Relaxed structures from a DFT study of these cases:
- a 2-atom Ir cluster on bare α-Al2O3(0001)
- a single Ir adatom on bare α-Al2O3(0001)
- a 3-atom Ir cluster on bare α-Al2O3(0001)
- a 4-atom Ir cluster on bare α-Al2O3(0001)
- a 5-atom Ir cluster on bare α-Al2O3(0001)
- a 6-atom Ir cluster on bare α-Al2O3(0001)

They can include metastable forms and reference structures, such as a clean host or a free molecule. Learned potentials proposed many of the starting structures, and made any amorphous part.

A slab (Al56Ir5O84, net moment 3 μB), relaxed in PBEsol with the first 35 atoms held:
145
Lattice="12.5758 0 0 -6.2879 10.891 0 0 0 25.3" pbc="T T F"
Al 0.001 0 2
Al 8.085 1.556 2
Al 3.594 3.112 2
Al -0.897 4.668 2
Al 7.187 6.224 2
Al 2.696 7.78 2
Al -1.796 9.336 2
O 11.002 0.59 2.137
O 1.299 1.069 2.137
O 3.871 1.453 2.137
O 6.511 2.146 2.137
O 9.383 2.625 2.137
O -0.621 3.009 2.137
O 2.019 3.702 2.137
O 4.892 4.181 2.137
O 7.464 4.565 2.137
O -2.472 5.258 2.137
O 0.401 5.737 2.137
O 2.972 6.121 2.137
O 5.612 6.814 2.137
O -4.091 7.293 2.137
O -1.519 7.677 2.137
O 1.121 8.369 2.137
O 3.994 8.848 2.137
O 6.565 9.233 2.137
O -3.37 9.925 2.137
O -0.498 10.404 2.137
O 2.074 10.789 2.137
Al 5.39 1.038 3.002
Al 0.899 2.593 3.002
Al 8.984 4.149 3.002
Al 4.492 5.705 3.002
Al 0.001 7.261 3.002
Al -4.49 8.817 3.002
Al 3.594 10.373 3.002
Al 2.695 0.515 3.292
Al 10.782 2.073 3.301
Al 6.291 3.63 3.288
Al 1.795 5.186 3.289
Al -2.694 6.744 3.296
Al 5.392 8.301 3.297
Al 0.897 9.856 3.297
O 4.278 0.057 4.282
O 6.796 0.554 4.291
O 9.597 0.942 4.314
O -0.225 1.619 4.301
O 2.29 2.107 4.265
O 5.115 2.488 4.267
O 7.879 3.177 4.296
O 10.38 3.663 4.303
O 0.603 4.048 4.292
O 3.378 4.742 4.266
O 5.899 5.231 4.287
O 8.702 5.601 4.294
O -1.115 6.283 4.294
O 1.397 6.789 4.292
O 4.212 7.167 4.29
O 6.972 7.846 4.287
O -3.087 8.332 4.293
O -0.284 8.706 4.29
O 2.473 9.405 4.305
O 4.99 9.901 4.306
O -4.778 10.261 4.286
Al 3.591 3.103 5.115
Al 8.082 1.555 5.198
Al -0.905 4.661 5.192
Al 7.191 6.236 5.177
Al 2.697 7.789 5.187
Al -1.796 9.335 5.192
Al -6.279 10.886 5.206
Al 5.393 1.012 5.618
Al 0.885 2.572 5.626
Al 8.997 4.148 5.604
Al 4.501 5.727 5.602
Al -0.008 7.274 5.583
Al -4.493 8.817 5.602
Al 3.597 10.386 5.621
O 3.875 1.669 6.427
O 2.208 3.606 6.409
O 4.694 4.077 6.425
O 2.969 6.353 6.443
O 8.371 0.111 6.528
O 11.168 0.497 6.546
O 1.111 0.945 6.47
O 6.71 2.043 6.453
O -0.61 3.237 6.527
O 7.471 4.768 6.488
O -2.294 5.142 6.508
O 0.215 5.649 6.498
O 5.806 6.698 6.491
O 8.303 7.192 6.498
O -1.498 7.865 6.513
O 3.806 8.758 6.51
O 6.577 9.431 6.515
O -3.195 9.804 6.489
O -0.677 10.276 6.467
O 9.175 2.574 6.595
O 1.27 8.226 6.559
Al 6.26 3.627 7.302
Al 1.813 5.182 7.299
Al 2.716 0.515 7.476
Al -2.692 6.736 7.507
Al 5.393 8.293 7.523
Al 0.869 9.88 7.544
Al 10.806 2.084 7.58
Al 3.588 3.079 7.665
Al 0.022 0.043 7.817
Al 8.03 1.545 7.825
Al -0.887 4.642 7.807
Al 7.172 6.228 7.772
Al 2.722 7.767 7.797
Al -1.79 9.362 7.792
O 2.472 2.009 8.521
O 5.157 2.646 8.515
O 3.235 4.695 8.487
O 4.106 0 8.609
O 5.996 5.089 8.607
O 8.688 5.797 8.646
O 4.231 7.335 8.643
O -2.907 8.217 8.648
O 6.887 0.468 8.656
O 9.579 1.166 8.704
O -0.331 1.578 8.711
O -2.008 3.566 8.72
O 0.701 4.217 8.659
O -1.286 6.171 8.658
O 1.6 6.593 8.686
Al 0.011 7.264 8.658
O 6.781 7.73 8.678
O -0.281 8.93 8.683
O 2.286 9.291 8.671
O 5.179 9.794 8.668
O -4.748 10.489 8.67
O 7.578 3.11 8.758
Al 8.971 4.136 8.805
Al -4.489 8.817 8.764
Al 3.588 10.38 8.765
Al 5.341 0.984 9.324
Al 1.013 2.538 9.283
Al 4.474 5.763 9.311
Ir 5.846 3.663 10.228
Ir 2.112 4.721 10.204
Ir 2.943 2.768 11.318
Ir 5.115 1.847 11.623
Ir 4.258 4.79 11.592

A slab (Al56Ir5O84, net moment 3 μB), relaxed in rev-vdW-DF2 with the first 35 atoms held:
145
Lattice="12.5758 0 0 -6.2879 10.891 0 0 0 25.3" pbc="T T F"
Al 0.001 0 2
Al 8.085 1.556 2
Al 3.594 3.112 2
Al -0.897 4.668 2
Al 7.187 6.224 2
Al 2.696 7.78 2
Al -1.796 9.336 2
O 11.002 0.59 2.137
O 1.299 1.069 2.137
O 3.871 1.453 2.137
O 6.511 2.146 2.137
O 9.383 2.625 2.137
O -0.621 3.009 2.137
O 2.019 3.702 2.137
O 4.892 4.181 2.137
O 7.464 4.565 2.137
O -2.472 5.258 2.137
O 0.401 5.737 2.137
O 2.972 6.121 2.137
O 5.612 6.814 2.137
O -4.091 7.293 2.137
O -1.519 7.677 2.137
O 1.121 8.369 2.137
O 3.994 8.848 2.137
O 6.565 9.233 2.137
O -3.37 9.925 2.137
O -0.498 10.404 2.137
O 2.074 10.789 2.137
Al 5.39 1.038 3.002
Al 0.899 2.593 3.002
Al 8.984 4.149 3.002
Al 4.492 5.705 3.002
Al 0.001 7.261 3.002
Al -4.49 8.817 3.002
Al 3.594 10.373 3.002
Al 2.695 0.515 3.3
Al 10.782 2.073 3.309
Al 6.292 3.63 3.296
Al 1.795 5.187 3.297
Al -2.693 6.744 3.304
Al 5.392 8.301 3.305
Al 0.897 9.856 3.305
O 4.277 0.057 4.292
O 6.797 0.555 4.301
O 9.598 0.942 4.32
O -0.224 1.619 4.311
O 2.292 2.107 4.277
O 5.114 2.49 4.279
O 7.878 3.176 4.306
O 10.383 3.663 4.314
O 0.604 4.047 4.301
O 3.377 4.74 4.277
O 5.899 5.23 4.297
O 8.703 5.601 4.304
O -1.116 6.284 4.303
O 1.398 6.787 4.301
O 4.21 7.167 4.3
O 6.97 7.845 4.298
O -3.088 8.332 4.301
O -0.285 8.708 4.299
O 2.474 9.406 4.31
O 4.992 9.9 4.313
O -4.779 10.263 4.296
Al 3.591 3.103 5.131
Al 8.085 1.555 5.209
Al -0.903 4.665 5.202
Al 7.193 6.233 5.189
Al 2.694 7.792 5.196
Al -1.798 9.333 5.201
Al -6.28 10.885 5.217
Al 5.394 1.012 5.631
Al 0.883 2.572 5.639
Al 8.998 4.145 5.627
Al 4.5 5.728 5.617
Al -0.008 7.276 5.61
Al -4.494 8.816 5.621
Al 3.599 10.386 5.639
O 2.206 3.604 6.434
O 8.369 0.109 6.541
O 1.114 0.946 6.493
O 3.878 1.668 6.452
O 6.707 2.046 6.477
O -0.612 3.232 6.548
O 4.694 4.08 6.453
O 7.468 4.767 6.507
O -2.291 5.146 6.527
O 0.215 5.642 6.511
O 2.966 6.348 6.467
O 5.803 6.698 6.513
O 8.304 7.188 6.517
O -1.509 7.869 6.525
O 3.809 8.756 6.524
O 6.573 9.431 6.532
O -3.196 9.807 6.505
O -0.675 10.277 6.488
O 11.172 0.499 6.56
O 9.181 2.558 6.598
O 1.283 8.24 6.559
Al 6.262 3.628 7.332
Al 1.807 5.182 7.32
Al 2.715 0.514 7.496
Al -2.691 6.737 7.521
Al 5.391 8.295 7.536
Al 10.8 2.082 7.591
Al 0.874 9.876 7.55
Al 3.589 3.08 7.693
Al 0.019 0.04 7.838
Al 8.038 1.545 7.841
Al -0.89 4.644 7.825
Al 7.175 6.227 7.795
Al 2.716 7.772 7.81
Al -1.793 9.355 7.806
O 3.229 4.693 8.531
O 2.474 2.01 8.556
O 5.153 2.651 8.56
O 5.998 5.092 8.645
O -2.181 10.884 8.633
O 6.892 0.466 8.676
O 9.58 1.158 8.733
O -0.333 1.575 8.739
O -2.017 3.57 8.745
O 0.696 4.214 8.685
O 8.689 5.794 8.68
O -1.284 6.17 8.697
O 1.591 6.605 8.716
O 4.225 7.338 8.664
O 6.784 7.731 8.707
O -2.91 8.218 8.68
O -0.282 8.922 8.709
O 2.288 9.291 8.703
O 5.174 9.797 8.699
O -4.753 10.483 8.7
O 7.596 3.108 8.787
Al 0.004 7.262 8.84
Al 8.973 4.146 8.944
Al -4.489 8.816 8.864
Al 3.587 10.377 8.871
Al 5.344 0.978 9.338
Al 1.01 2.538 9.306
Al 4.475 5.769 9.331
Ir 5.869 3.669 10.307
Ir 2.104 4.722 10.265
Ir 2.973 2.781 11.43
Ir 4.262 4.846 11.646
Ir 5.15 1.798 11.665

A slab (Al56Ir5O84, net moment 5 μB), relaxed in PBEsol with the first 35 atoms held:
145
Lattice="12.5758 0 0 -6.2879 10.891 0 0 0 25.3" pbc="T T F"
Al 0.001 0 2
Al 8.085 1.556 2
Al 3.594 3.112 2
Al -0.897 4.668 2
Al 7.187 6.224 2
Al 2.696 7.78 2
Al -1.796 9.336 2
O 11.002 0.59 2.137
O 1.299 1.069 2.137
O 3.871 1.453 2.137
O 6.511 2.146 2.137
O 9.383 2.625 2.137
O -0.621 3.009 2.137
O 2.019 3.702 2.137
O 4.892 4.181 2.137
O 7.464 4.565 2.137
O -2.472 5.258 2.137
O 0.401 5.737 2.137
O 2.972 6.121 2.137
O 5.612 6.814 2.137
O -4.091 7.293 2.137
O -1.519 7.677 2.137
O 1.121 8.369 2.137
O 3.994 8.848 2.137
O 6.565 9.233 2.137
O -3.37 9.925 2.137
O -0.498 10.404 2.137
O 2.074 10.789 2.137
Al 5.39 1.038 3.002
Al 0.899 2.593 3.002
Al 8.984 4.149 3.002
Al 4.492 5.705 3.002
Al 0.001 7.261 3.002
Al -4.49 8.817 3.002
Al 3.594 10.373 3.002
Al 2.69 0.52 3.295
Al 10.781 2.072 3.296
Al 6.294 3.634 3.301
Al 1.796 5.192 3.295
Al -2.696 6.737 3.286
Al 5.389 8.3 3.3
Al 0.905 9.85 3.292
O 4.288 0.073 4.288
O 6.795 0.567 4.305
O 9.601 0.928 4.286
O -0.201 1.613 4.289
O 2.333 2.111 4.32
O 5.095 2.488 4.317
O 7.854 3.159 4.31
O 10.382 3.655 4.276
O 0.629 4.035 4.285
O 3.37 4.746 4.295
O 5.88 5.222 4.291
O 8.688 5.586 4.273
O -1.106 6.288 4.272
O 1.404 6.79 4.298
O 4.2 7.16 4.303
O 6.96 7.843 4.278
O -3.098 8.336 4.27
O -0.28 8.732 4.282
O 2.479 9.401 4.29
O 4.99 9.894 4.287
O -4.775 10.272 4.289
Al -1.81 9.328 5.134
Al 8.118 1.537 5.219
Al 3.597 3.165 5.206
Al -0.894 4.657 5.154
Al 7.176 6.216 5.169
Al 2.696 7.797 5.211
Al 6.282 10.885 5.195
Al 5.411 1.036 5.539
Al 0.911 2.579 5.606
Al 8.961 4.127 5.622
Al 4.481 5.724 5.621
Al 0.032 7.252 5.617
Al -4.514 8.828 5.619
Al 3.602 10.366 5.607
O -2.284 5.138 6.415
O 8.28 7.165 6.408
O -1.506 7.902 6.409
O 8.388 0.101 6.509
O 11.176 0.476 6.503
O 1.133 0.967 6.505
O 9.182 2.504 6.49
O -0.607 3.197 6.479
O 2.216 3.556 6.522
O 4.697 4.095 6.511
O 7.462 4.787 6.508
O 0.211 5.615 6.473
O 2.957 6.333 6.522
O 5.772 6.712 6.509
O 1.288 8.283 6.505
O 3.799 8.761 6.524
O 6.551 9.448 6.474
O -3.168 9.827 6.453
O 6.639 2.018 6.581
O -0.672 10.349 6.553
O 3.997 1.555 6.662
Al -2.705 6.734 7.253
Al 2.662 0.465 7.541
Al 10.777 2.066 7.503
Al 1.763 5.216 7.539
Al 5.401 8.303 7.532
Al 0.92 9.862 7.534
Al 6.328 3.679 7.588
Al -0.904 4.645 7.727
Al -1.821 9.266 7.689
Al 3.604 3.138 7.847
Al 7.189 6.267 7.769
Al 2.641 7.77 7.821
Al 6.305 10.857 7.795
Al 8.107 1.596 7.858
Al 5.382 1.075 8.217
O -3.023 8.158 8.444
O -1.327 6.226 8.529
O 6.945 0.451 8.632
O -2.015 3.554 8.603
O 8.765 5.793 8.582
O 6.822 7.774 8.646
O -4.743 10.409 8.625
O 9.624 1.142 8.688
O -0.394 1.503 8.652
O 2.491 1.974 8.679
O 5.143 2.727 8.67
O 7.768 3.153 8.711
O 0.602 4.253 8.653
O 3.171 4.664 8.69
O 6.093 5.161 8.692
O 1.476 6.691 8.67
O 4.19 7.383 8.677
O -0.345 8.883 8.715
O 2.262 9.299 8.7
O 5.176 9.773 8.678
O -2.121 10.771 8.741
Al 0.903 2.583 8.758
Al 4.495 5.724 8.804
Al 3.589 10.358 8.755
Al 9.078 4.172 9.212
Al -0.043 7.219 9.345
Al -4.479 8.795 9.257
Ir -2.614 6.479 10.183
Ir -1.596 9.509 10.489
Ir -3.697 9.479 11.514
Ir -0.968 7.544 11.681
Ir -3.354 7.295 12.298

A slab (Al56Ir5O84, net moment 5 μB), relaxed in rev-vdW-DF2 with the first 35 atoms held:
145
Lattice="12.5758 0 0 -6.2879 10.891 0 0 0 25.3" pbc="T T F"
Al 0.001 0 2
Al 8.085 1.556 2
Al 3.594 3.112 2
Al -0.897 4.668 2
Al 7.187 6.224 2
Al 2.696 7.78 2
Al -1.796 9.336 2
O 11.002 0.59 2.137
O 1.299 1.069 2.137
O 3.871 1.453 2.137
O 6.511 2.146 2.137
O 9.383 2.625 2.137
O -0.621 3.009 2.137
O 2.019 3.702 2.137
O 4.892 4.181 2.137
O 7.464 4.565 2.137
O -2.472 5.258 2.137
O 0.401 5.737 2.137
O 2.972 6.121 2.137
O 5.612 6.814 2.137
O -4.091 7.293 2.137
O -1.519 7.677 2.137
O 1.121 8.369 2.137
O 3.994 8.848 2.137
O 6.565 9.233 2.137
O -3.37 9.925 2.137
O -0.498 10.404 2.137
O 2.074 10.789 2.137
Al 5.39 1.038 3.002
Al 0.899 2.593 3.002
Al 8.984 4.149 3.002
Al 4.492 5.705 3.002
Al 0.001 7.261 3.002
Al -4.49 8.817 3.002
Al 3.594 10.373 3.002
Al 2.69 0.52 3.303
Al 10.78 2.072 3.303
Al 6.294 3.634 3.309
Al 1.796 5.192 3.303
Al -2.696 6.737 3.294
Al 5.39 8.3 3.307
Al 0.905 9.85 3.301
O 4.285 0.071 4.3
O 6.794 0.566 4.315
O 9.601 0.929 4.296
O -0.203 1.615 4.297
O 2.333 2.11 4.33
O 5.096 2.489 4.327
O 7.853 3.159 4.32
O 10.382 3.655 4.286
O 0.628 4.038 4.295
O 3.371 4.745 4.303
O 5.883 5.222 4.301
O 8.688 5.588 4.284
O -1.107 6.286 4.282
O 1.405 6.79 4.308
O 4.202 7.161 4.311
O 6.96 7.843 4.288
O -3.095 8.335 4.28
O -0.28 8.732 4.292
O 2.478 9.4 4.3
O 4.991 9.894 4.297
O -4.775 10.273 4.298
Al -1.809 9.327 5.147
Al 8.115 1.537 5.229
Al 3.598 3.165 5.216
Al -0.896 4.656 5.167
Al 7.177 6.218 5.183
Al 2.698 7.795 5.222
Al 6.282 10.887 5.205
Al 5.409 1.035 5.562
Al 0.911 2.582 5.626
Al 8.962 4.128 5.638
Al 4.483 5.724 5.641
Al 0.032 7.25 5.632
Al -4.515 8.828 5.634
Al 3.601 10.366 5.628
O -2.287 5.14 6.437
O 8.284 7.167 6.431
O -1.507 7.897 6.433
O 8.381 0.101 6.523
O 11.179 0.48 6.519
O 1.133 0.965 6.518
O 9.185 2.504 6.508
O -0.611 3.199 6.495
O 2.218 3.563 6.538
O 4.7 4.091 6.526
O 7.462 4.785 6.528
O 0.212 5.616 6.496
O 2.956 6.331 6.538
O 5.777 6.714 6.526
O 1.287 8.282 6.525
O 3.802 8.755 6.54
O 6.55 9.445 6.494
O -3.171 9.826 6.474
O 6.64 2.022 6.598
O -0.672 10.34 6.568
O 3.989 1.557 6.682
Al -2.705 6.735 7.285
Al 10.779 2.066 7.519
Al 5.399 8.302 7.549
Al 0.921 9.86 7.548
Al 2.657 0.469 7.554
Al 6.324 3.68 7.601
Al 1.765 5.215 7.556
Al -1.821 9.265 7.711
Al -0.905 4.643 7.752
Al 7.189 6.267 7.795
Al 2.646 7.768 7.841
Al 6.302 10.861 7.814
Al 8.107 1.592 7.874
Al 3.599 3.142 7.864
Al 5.377 1.078 8.292
O -3.021 8.164 8.484
O -2.021 3.553 8.627
O 8.763 5.783 8.614
O -1.322 6.223 8.568
O -4.747 10.414 8.649
O 6.945 0.449 8.66
O 9.622 1.136 8.715
O -0.39 1.506 8.683
O 2.485 1.981 8.709
O 5.136 2.734 8.702
O 7.763 3.145 8.734
O 0.602 4.249 8.683
O 3.176 4.666 8.72
O 6.089 5.163 8.719
O 1.481 6.691 8.696
O 4.192 7.377 8.708
O 6.823 7.774 8.675
O -0.345 8.875 8.74
O 2.268 9.298 8.726
O 5.171 9.776 8.705
O -2.127 10.77 8.767
Al 0.901 2.585 8.867
Al 4.496 5.722 8.907
Al 3.589 10.358 8.868
Al 9.071 4.158 9.252
Al -4.483 8.803 9.286
Al -0.035 7.216 9.376
Ir -2.62 6.455 10.244
Ir -1.586 9.519 10.551
Ir -3.713 9.475 11.568
Ir -0.947 7.537 11.736
Ir -3.361 7.277 12.372

A slab (Al56Ir6O84, net moment 4 μB), relaxed in r2SCAN+rVV10 with the first 35 atoms held:
146
Lattice="12.5758 0 0 -6.2879 10.891 0 0 0 25.3" pbc="T T F"
Al 0.001 0 2
Al 8.085 1.556 2
Al 3.594 3.112 2
Al -0.897 4.668 2
Al 7.187 6.224 2
Al 2.696 7.78 2
Al -1.796 9.336 2
O 11.002 0.59 2.137
O 1.299 1.069 2.137
O 3.871 1.453 2.137
O 6.511 2.146 2.137
O 9.383 2.625 2.137
O -0.621 3.009 2.137
O 2.019 3.702 2.137
O 4.892 4.181 2.137
O 7.464 4.565 2.137
O -2.472 5.258 2.137
O 0.401 5.737 2.137
O 2.972 6.121 2.137
O 5.612 6.814 2.137
O -4.091 7.293 2.137
O -1.519 7.677 2.137
O 1.121 8.369 2.137
O 3.994 8.848 2.137
O 6.565 9.233 2.137
O -3.37 9.925 2.137
O -0.498 10.404 2.137
O 2.074 10.789 2.137
Al 5.39 1.038 3.002
Al 0.899 2.593 3.002
Al 8.984 4.149 3.002
Al 4.492 5.705 3.002
Al 0.001 7.261 3.002
Al -4.49 8.817 3.002
Al 3.594 10.373 3.002
Al 2.695 0.517 3.284
Al 10.783 2.073 3.286
Al 6.289 3.63 3.279
Al 1.796 5.185 3.28
Al -2.693 6.744 3.286
Al 5.391 8.3 3.283
Al 0.896 9.856 3.284
O 4.276 0.059 4.279
O 6.793 0.556 4.279
O 9.591 0.941 4.293
O -0.221 1.62 4.286
O 2.295 2.111 4.265
O 5.109 2.489 4.265
O 7.878 3.177 4.285
O 10.383 3.67 4.29
O 0.607 4.048 4.282
O 3.383 4.737 4.264
O 5.9 5.231 4.284
O 8.699 5.601 4.288
O -1.115 6.28 4.289
O 1.396 6.789 4.281
O 4.212 7.164 4.28
O 6.973 7.843 4.28
O -3.087 8.335 4.285
O -0.289 8.706 4.281
O 2.474 9.403 4.286
O 4.993 9.9 4.285
O -4.779 10.261 4.276
Al 3.595 3.105 5.126
Al 8.079 1.554 5.18
Al -0.9 4.658 5.182
Al 7.19 6.236 5.173
Al 2.696 7.788 5.166
Al -1.797 9.335 5.183
Al -6.281 10.888 5.181
Al 5.386 1.017 5.608
Al 0.895 2.574 5.612
Al 8.995 4.149 5.578
Al 4.5 5.718 5.594
Al -0.009 7.273 5.577
Al -4.488 8.819 5.588
Al 3.593 10.383 5.591
O 3.875 1.676 6.441
O 6.703 2.04 6.435
O 2.213 3.609 6.41
O 4.7 4.077 6.44
O 2.967 6.353 6.426
O 8.368 0.112 6.494
O 11.169 0.484 6.492
O 1.115 0.945 6.451
O 9.192 2.566 6.538
O -0.6 3.237 6.496
O 7.471 4.769 6.48
O -2.302 5.135 6.502
O 0.217 5.641 6.481
O 5.803 6.69 6.485
O 8.298 7.195 6.486
O -1.504 7.869 6.494
O 1.277 8.242 6.513
O 3.803 8.761 6.475
O 6.577 9.427 6.489
O -3.197 9.809 6.48
O -0.684 10.281 6.456
Al 6.275 3.613 7.319
Al 1.813 5.19 7.293
Al 2.707 0.534 7.481
Al 10.807 2.072 7.517
Al -2.69 6.739 7.485
Al 5.389 8.296 7.48
Al 0.869 9.878 7.503
Al 3.572 3.091 7.68
Al 2.704 7.782 7.75
Al 0.017 0.021 7.764
Al 8.041 1.544 7.786
Al -0.858 4.637 7.789
Al 7.169 6.218 7.764
Al -1.799 9.366 7.768
O 2.448 2.031 8.544
O 5.154 2.643 8.531
O 3.227 4.731 8.495
O 4.108 0.003 8.596
O 6.894 0.467 8.614
O 9.582 1.149 8.647
O -0.366 1.542 8.619
O 7.631 3.108 8.647
O 0.726 4.197 8.64
O 5.988 5.077 8.627
O 8.691 5.79 8.619
O -1.275 6.168 8.632
O 1.582 6.624 8.636
O 4.217 7.364 8.589
O -2.914 8.223 8.624
O -0.286 8.925 8.649
O 2.288 9.301 8.63
O 5.17 9.791 8.62
O -4.761 10.477 8.636
O -1.987 3.557 8.668
Al 9.001 4.13 8.68
Al 0 7.268 8.73
O 6.782 7.729 8.65
Al 3.59 10.377 8.748
Al -4.493 8.813 8.756
Al 4.488 5.805 9.222
Al 5.359 0.977 9.274
Al 0.928 2.489 9.259
Ir 2.11 4.72 10.245
Ir 5.669 3.653 10.286
Ir 3.465 2.95 11.417
Ir 4.17 5.288 11.586
Ir 5.394 1.619 11.659
Ir 1.11 2.995 11.683

A slab (Al56Ir6O84, net moment 4 μB), relaxed in r2SCAN+rVV10 with the first 35 atoms held:
146
Lattice="12.5758 0 0 -6.2879 10.891 0 0 0 25.3" pbc="T T F"
Al 0.001 0 2
Al 8.085 1.556 2
Al 3.594 3.112 2
Al -0.897 4.668 2
Al 7.187 6.224 2
Al 2.696 7.78 2
Al -1.796 9.336 2
O 11.002 0.59 2.137
O 1.299 1.069 2.137
O 3.871 1.453 2.137
O 6.511 2.146 2.137
O 9.383 2.625 2.137
O -0.621 3.009 2.137
O 2.019 3.702 2.137
O 4.892 4.181 2.137
O 7.464 4.565 2.137
O -2.472 5.258 2.137
O 0.401 5.737 2.137
O 2.972 6.121 2.137
O 5.612 6.814 2.137
O -4.091 7.293 2.137
O -1.519 7.677 2.137
O 1.121 8.369 2.137
O 3.994 8.848 2.137
O 6.565 9.233 2.137
O -3.37 9.925 2.137
O -0.498 10.404 2.137
O 2.074 10.789 2.137
Al 5.39 1.038 3.002
Al 0.899 2.593 3.002
Al 8.984 4.149 3.002
Al 4.492 5.705 3.002
Al 0.001 7.261 3.002
Al -4.49 8.817 3.002
Al 3.594 10.373 3.002
Al 2.696 0.521 3.283
Al 10.777 2.076 3.285
Al 6.289 3.629 3.283
Al 1.8 5.186 3.287
Al -2.694 6.741 3.276
Al 5.389 8.297 3.28
Al 0.901 9.856 3.285
O 4.28 0.065 4.276
O 6.795 0.558 4.285
O 9.594 0.928 4.281
O -0.219 1.622 4.29
O 2.297 2.119 4.287
O 5.102 2.482 4.277
O 7.87 3.17 4.279
O 10.386 3.668 4.282
O 0.609 4.052 4.295
O 3.371 4.73 4.287
O 5.887 5.223 4.264
O 8.702 5.601 4.266
O -1.103 6.287 4.284
O 1.4 6.779 4.294
O 4.199 7.158 4.283
O 6.972 7.851 4.26
O -3.084 8.343 4.276
O -0.28 8.713 4.282
O 2.48 9.394 4.287
O 4.991 9.9 4.282
O -4.775 10.277 4.281
Al 7.182 6.221 5.124
Al -0.002 0.007 5.175
Al 8.087 1.554 5.184
Al 3.598 3.109 5.181
Al -0.903 4.666 5.176
Al 2.695 7.773 5.183
Al -1.791 9.345 5.156
Al 5.394 1.042 5.587
Al 0.898 2.598 5.595
Al 8.976 4.128 5.607
Al 4.485 5.686 5.615
Al 0.02 7.262 5.587
Al -4.487 8.839 5.586
Al 3.589 10.383 5.58
O 7.464 4.787 6.435
O -2.276 5.159 6.437
O 5.803 6.721 6.414
O 8.281 7.198 6.42
O 6.563 9.457 6.437
O 8.381 0.094 6.491
O 11.164 0.461 6.514
O 1.111 0.974 6.485
O 3.882 1.647 6.488
O 6.685 2.03 6.484
O 9.199 2.504 6.458
O -0.614 3.223 6.496
O 2.179 3.592 6.496
O 4.704 4.054 6.45
O 2.985 6.344 6.501
O -1.506 7.877 6.459
O 1.305 8.252 6.494
O 3.814 8.752 6.482
O -3.174 9.807 6.468
O -0.673 10.305 6.475
O 0.196 5.679 6.557
Al -2.732 6.74 7.273
Al 5.404 8.298 7.318
Al 2.698 0.506 7.484
Al 10.754 2.095 7.505
Al 6.298 3.641 7.479
Al 1.815 5.184 7.519
Al 0.92 9.852 7.478
Al 7.161 6.193 7.68
Al -1.783 9.345 7.728
Al 8.09 1.594 7.775
Al 3.606 3.125 7.762
Al -0.943 4.652 7.782
Al 2.733 7.749 7.788
Al -6.268 10.88 7.766
O 6.029 5.132 8.538
O 8.737 5.792 8.514
O 6.826 7.813 8.52
O 6.974 0.446 8.623
O 9.602 1.141 8.648
O -0.4 1.517 8.634
O 2.474 2.002 8.623
O 5.118 2.696 8.637
O 7.705 3.124 8.604
O 10.482 3.586 8.607
O 3.213 4.644 8.618
O 4.318 7.308 8.635
O -2.938 8.201 8.56
O -0.277 8.906 8.607
O 2.326 9.281 8.634
O 5.186 9.73 8.645
O -4.75 10.439 8.603
O -2.187 10.84 8.637
O 0.592 4.263 8.655
O -1.357 6.222 8.712
O 1.598 6.673 8.68
Al 3.608 10.375 8.744
Al 5.396 1.035 8.763
Al 0.898 2.599 8.753
Al 0.02 7.258 8.799
Al 8.949 4.138 9.25
Al 4.508 5.598 9.239
Al -4.458 8.859 9.194
Ir -2.899 6.804 10.24
Ir 5.759 7.692 10.302
Ir 6.959 5.831 11.533
Ir -4.581 8.014 11.5
Ir 9.125 4.881 11.598
Ir 4.614 6.075 11.691
